Relaxed crystal structures

InSbTeSe2 (R3m), relaxed in r2SCAN:
{"group": "R3m", "cell": {"a": 4.094, "c": 29.976}, "sites": [["Se", "3a", 0, 0, 0], ["Sb", "3a", 0, 0, 0.3968], ["Te", "3a", 0, 0, 0.7887], ["In", "3a", 0, 0, 0.6083], ["Se", "3a", 0, 0, 0.2313]]}

Ag2In2Te3Se (C2), relaxed in r2SCAN:
{"group": "I2", "cell": {"a": 6.411, "b": 6.445, "c": 12.589, "beta": 90.63}, "sites": [["Ag", "4c", 0.7374, 0.239, 0.3812], ["In", "4c", 0.7585, 0.2601, 0.878], ["Te", "4c", -0.0058, 0.0032, 0.2498], ["Se", "2a", 0, 0.4926, 0], ["Te", "2b", 0.5, 1.0012, 0]]}

Ag2InGaTe2Se2 (C2), relaxed in r2SCAN:
{"group": "I2", "cell": {"a": 6.196, "b": 11.925, "c": 6.351, "beta": 90.12}, "sites": [["Ag", "2a", 0, 0.361, 0], ["Ag", "2b", 0.5, 0.138, 0], ["In", "2a", 0, 0.8716, 0], ["Ga", "2b", 0.5, 0.6339, 0], ["Se", "4c", 0.7634, 0.2463, 0.2755], ["Te", "4c", 0.2473, 0.0075, 0.2643]]}

Pt2InSbSe2 (P21), relaxed in r2SCAN:
{"group": "P2_1", "cell": {"a": 6.33, "b": 6.308, "c": 6.342, "beta": 91.67}, "sites": [["Pt", "2a", 0.005, 0, 0.7483], ["Pt", "2a", 0.4988, -0.0101, 0.2601], ["In", "2a", 0.3824, 0.3738, 0.127], ["Sb", "2a", 0.874, 0.3766, 0.8712], ["Se", "2a", 0.6227, 0.6195, 0.3771], ["Se", "2a", 0.1253, 0.6164, 0.6347]]}

Ag2InGaTe3Se (P1), relaxed in r2SCAN:
{"group": "P1", "cell": {"a": 6.321, "b": 7.542, "c": 6.379, "alpha": 114.87, "beta": 90.07, "gamma": 114.01}, "sites": [["Ag", "1a", 0.2736, 0.8932, 0.7676], ["Ag", "1a", 0.989, 0.369, 0.011], ["In", "1a", 0.5155, 0.3776, 0.4926], ["Ga", "1a", 0.7519, 0.8907, 0.2466], ["Te", "1a", 0.114, 0.1243, 0.6102], ["Te", "1a", 0.3946, 0.6441, 0.368], ["Te", "1a", 0.8831, 0.6443, 0.8951], ["Se", "1a", 0.6381, 0.1206, 0.1406]]}

AgAuInGaTe3Se (P1), relaxed in r2SCAN:
{"group": "P1", "cell": {"a": 6.372, "b": 7.546, "c": 6.388, "alpha": 115.78, "beta": 88.31, "gamma": 114.88}, "sites": [["Au", "1a", 0.2736, 0.8932, 0.7676], ["Ag", "1a", 1.0778, 0.4405, 0.1668], ["In", "1a", 0.6237, 0.4395, 0.6204], ["Ga", "1a", 0.8563, 0.969, 0.3612], ["Te", "1a", 0.1996, 0.2047, 0.7363], ["Te", "1a", 0.5075, 0.7001, 0.48], ["Te", "1a", 0.9936, 0.7089, 1.0159], ["Se", "1a", 0.7091, 0.1656, 0.2463]]}

Ag2InGaTe2Se2 (P1), relaxed in r2SCAN:
{"group": "P1", "cell": {"a": 6.258, "b": 7.458, "c": 6.253, "alpha": 64.3, "beta": 89.97, "gamma": 65.88}, "sites": [["Ag", "1a", 0.711, 0.8752, 0.2193], ["Ag", "1a", 0.978, 0.375, 0], ["In", "1a", 0.4783, 0.3761, 0.4533], ["Ga", "1a", 0.2495, 0.876, 0.7199], ["Te", "1a", 0.111, 0.6351, 0.6041], ["Te", "1a", 0.8778, 0.117, 0.8392], ["Se", "1a", 0.3538, 0.1121, 0.3689], ["Se", "1a", 0.5819, 0.6392, 0.0739]]}

Ag2InGaTe2Se2 (Pc), relaxed in r2SCAN:
{"group": "Pn", "cell": {"a": 7.098, "b": 7.588, "c": 8.728, "beta": 89.64}, "sites": [["In", "2a", 0, 0.8151, 0.121], ["Ga", "2a", 0.5004, 0.6846, 0.8845], ["Ag", "2a", 0.4868, 0.1476, 0.1333], ["Ag", "2a", 0.9827, 0.3589, 0.8665], ["Se", "2a", 0.3717, 0.8155, 0.1158], ["Se", "2a", 0.8438, 0.6845, 0.8757], ["Te", "2a", 0.877, 0.1667, 0.1322], ["Te", "2a", 0.374, 0.3584, 0.8847]]}
